Relaxed point defects in PdF4 (Fdd2)

Each is one defect in a periodic cell, named by the atoms that it adds and removes. Nearby atoms may have rearranged, and its site needn't be the most stable one. Unless it was free, the lattice is the bulk crystal's, which may come from another functional.

O in place of one F atom (F63OPd16, charge -1), loosely relaxed in r2SCAN+rVV10:
80
Lattice="9.0782 0 -5.6222 9.0782 0 5.6222 0 -9.4356 -5.6222" pbc="T T T"
Pd 9.162 -9.357 -11.139
F 8.054 -8.57 -9.876
F 10.272 -7.912 -8.519
F 7.874 -6.248 -8.474
Pd 4.523 -9.432 -8.382
Pd 13.622 -9.432 -8.394
Pd 9.083 -4.728 -8.405
F 3.409 -8.64 -7.112
F 7.996 -8.61 -7.067
F 12.551 -8.634 -7.112
F 10.147 -5.54 -7.127
F 8.017 -3.906 -7.129
Pd 6.805 -7.074 -6.987
F 5.731 -7.887 -5.715
F 10.271 -7.906 -5.671
F 14.833 -7.884 -5.706
F 3.338 -6.256 -5.683
F 7.884 -6.269 -5.711
F 12.429 -6.258 -5.671
F 10.279 -3.175 -5.7
Pd 4.527 -4.726 -5.578
Pd 13.617 -4.724 -5.598
F 7.877 -1.523 -5.622
F 3.471 -8.636 -4.265
F 8.003 -8.627 -4.314
F 12.535 -8.612 -4.255
F 5.614 -5.532 -4.316
F 10.153 -5.542 -4.271
F 14.69 -5.525 -4.313
F 3.45 -3.904 -4.317
F 7.995 -3.892 -4.269
F 12.546 -3.919 -4.314
F 10.203 -0.798 -4.256
Pd 2.242 -7.124 -4.207
Pd 11.346 -7.077 -4.188
Pd 6.808 -2.351 -4.19
F 10.265 -7.887 -2.922
F 3.357 -6.272 -2.912
F 12.418 -6.269 -2.913
F 7.886 -6.245 -2.859
F 5.729 -3.162 -2.902
F 10.276 -3.181 -2.861
F 14.818 -3.171 -2.906
F 7.878 -1.544 -2.909
F 5.747 -7.908 -2.846
F 14.796 -7.888 -2.836
Pd 9.078 -4.711 -2.788
F 3.333 -1.538 -2.848
F 12.441 -1.541 -2.846
F 5.622 -5.54 -1.451
F 10.148 -5.528 -1.516
F 3.455 -3.911 -1.45
F 8.009 -3.9 -1.511
F 5.6 -0.802 -1.487
F 14.702 -0.803 -1.497
F 8.036 -8.58 -1.406
Pd 6.825 -7.073 -1.361
F 14.691 -5.542 -1.442
F 12.536 -3.894 -1.448
Pd 2.266 -2.363 -1.36
Pd 11.349 -2.359 -1.373
F 10.156 -0.826 -1.448
O 10.338 -7.891 -0.068
F 7.883 -6.237 -0.094
F 10.267 -3.168 -0.104
F 3.355 -1.568 -0.09
F 12.421 -1.552 -0.095
F 5.732 -3.188 -0.045
F 14.8 -3.188 -0.041
F 7.882 -1.533 -0.046
Pd 9.076 -0.001 0.032
F 10.13 -5.571 1.349
F 10.15 -0.814 1.304
F 8.006 -3.89 1.358
Pd 6.809 -2.361 1.44
F 5.618 -0.827 1.363
F 14.698 -0.819 1.368
F 7.882 -1.546 2.709
F 10.272 -3.192 2.769
F 10.164 -0.828 4.204

O in place of one F atom (F63OPd16, atomic moments summing to 0.9 μB), relaxed in r2SCAN+rVV10:
80
Lattice="9.0782 0 -5.6222 9.0782 0 5.6222 0 -9.4356 -5.6222" pbc="T T T"
Pd 9.139 -9.38 -11.163
F 8.056 -8.584 -9.888
F 10.266 -7.915 -8.533
F 7.87 -6.246 -8.47
Pd 9.076 -4.724 -8.395
F 3.45 -8.627 -7.118
F 7.996 -8.609 -7.065
F 12.55 -8.623 -7.118
F 10.147 -5.544 -7.127
F 8.02 -3.899 -7.121
Pd 6.801 -7.079 -6.982
F 5.73 -7.894 -5.711
F 10.271 -7.911 -5.669
F 14.851 -7.9 -5.703
F 3.327 -6.252 -5.688
F 7.877 -6.263 -5.715
F 12.428 -6.258 -5.67
F 10.284 -3.177 -5.705
Pd 4.528 -4.723 -5.578
Pd 13.621 -4.726 -5.59
F 7.889 -1.501 -5.627
F 3.464 -8.628 -4.27
F 8.003 -8.625 -4.313
F 12.54 -8.613 -4.258
F 5.597 -5.541 -4.308
F 10.154 -5.55 -4.267
F 14.698 -5.538 -4.322
F 3.452 -3.908 -4.311
F 8.008 -3.885 -4.264
F 12.55 -3.912 -4.318
F 10.189 -0.792 -4.269
Pd 2.231 -7.117 -4.219
Pd 11.347 -7.081 -4.187
Pd 6.812 -2.354 -4.181
F 10.272 -7.894 -2.917
F 3.315 -6.284 -2.946
F 12.42 -6.269 -2.914
F 7.884 -6.249 -2.859
F 5.739 -3.175 -2.909
F 10.276 -3.191 -2.857
F 14.817 -3.178 -2.904
F 7.88 -1.54 -2.906
F 5.74 -7.907 -2.841
F 14.8 -7.906 -2.842
Pd 9.079 -4.719 -2.782
F 3.34 -1.537 -2.85
F 12.428 -1.533 -2.848
Pd 4.531 -0.005 -2.767
Pd 13.619 -0.001 -2.769
F 10.151 -5.541 -1.512
F 8.009 -3.911 -1.505
F 5.601 -0.815 -1.493
F 14.693 -0.811 -1.5
F 8.037 -8.595 -1.421
Pd 6.826 -7.081 -1.363
F 5.623 -5.557 -1.447
F 14.688 -5.547 -1.439
F 3.462 -3.898 -1.449
F 12.541 -3.891 -1.446
Pd 2.271 -2.367 -1.361
Pd 11.346 -2.362 -1.368
F 10.149 -0.833 -1.446
F 7.913 -6.274 -0.096
F 10.27 -3.179 -0.102
F 3.345 -1.552 -0.092
F 12.417 -1.549 -0.095
O 10.303 -7.901 -0.049
F 5.735 -3.194 -0.043
F 14.806 -3.195 -0.034
F 7.878 -1.533 -0.042
Pd 9.074 -0.005 0.037
F 10.124 -5.568 1.348
F 10.148 -0.821 1.306
F 8.004 -3.891 1.365
Pd 6.807 -2.363 1.444
F 5.611 -0.833 1.366
F 14.693 -0.824 1.373
F 7.878 -1.545 2.713
F 10.277 -3.198 2.774
F 10.159 -0.831 4.199

O in place of one F atom (F63OPd16, charge +1, atomic moments summing to 1.8 μB), loosely relaxed in r2SCAN+rVV10:
80
Lattice="9.0782 0 -5.6222 9.0782 0 5.6222 0 -9.4356 -5.6222" pbc="T T T"
F 8.013 -8.617 -9.929
F 10.285 -7.897 -8.527
F 7.872 -6.229 -8.478
Pd 9.086 -4.718 -8.396
F 3.48 -8.618 -7.117
F 8.031 -8.581 -7.066
F 12.542 -8.627 -7.13
F 10.143 -5.542 -7.122
F 8.023 -3.874 -7.136
Pd 6.809 -7.061 -6.987
F 5.755 -7.891 -5.714
F 10.295 -7.931 -5.691
F 14.813 -7.903 -5.718
F 3.335 -6.236 -5.662
F 7.879 -6.242 -5.719
F 10.3 -3.197 -5.697
F 7.881 -1.529 -5.658
F 12.42 -6.241 -5.649
Pd 4.533 -4.71 -5.574
Pd 13.626 -4.725 -5.56
Pd 9.081 -0.004 -5.573
F 7.995 -8.611 -4.35
F 3.478 -8.603 -4.257
F 12.549 -8.628 -4.264
F 10.136 -5.587 -4.264
F 5.607 -5.538 -4.32
F 14.692 -5.544 -4.289
F 3.453 -3.871 -4.327
F 8.013 -3.893 -4.255
F 12.567 -3.913 -4.278
F 10.154 -0.824 -4.307
Pd 2.274 -7.079 -4.176
Pd 11.355 -7.097 -4.195
Pd 6.815 -2.364 -4.17
F 10.284 -8.042 -3
F 3.341 -6.252 -2.909
F 12.402 -6.291 -2.908
F 5.75 -3.183 -2.896
F 10.309 -3.212 -2.863
F 14.869 -3.173 -2.903
F 7.891 -1.549 -2.904
F 5.74 -7.923 -2.848
F 14.824 -7.906 -2.848
F 7.885 -6.249 -2.847
Pd 9.086 -4.729 -2.777
F 12.422 -1.55 -2.848
F 3.344 -1.522 -2.835
Pd 4.555 -0.001 -2.761
Pd 13.617 -0.007 -2.772
F 10.159 -5.543 -1.504
F 8.043 -3.894 -1.498
F 5.624 -0.811 -1.491
F 10.11 -0.817 -1.499
F 14.669 -0.843 -1.496
F 8.01 -8.607 -1.442
Pd 6.807 -7.081 -1.357
F 5.611 -5.553 -1.432
F 14.68 -5.549 -1.44
F 3.486 -3.893 -1.426
F 12.529 -3.849 -1.421
Pd 11.319 -2.337 -1.378
Pd 2.288 -2.372 -1.34
F 7.879 -6.256 -0.096
F 3.356 -1.551 -0.074
F 7.837 -1.513 -0.094
F 10.283 -7.916 -0.039
F 5.737 -3.192 -0.02
F 14.804 -3.178 -0.03
F 10.215 -3.03 -0.045
F 12.245 -1.44 -0.037
Pd 9.077 -0.016 0.023
F 8.036 -3.876 1.344
O 10.083 -0.879 1.281
F 10.152 -5.554 1.363
Pd 6.825 -2.359 1.426
F 5.624 -0.831 1.367
F 14.695 -0.838 1.375
F 7.986 -1.513 2.616
F 10.301 -3.198 2.782
F 10.157 -0.85 4.188
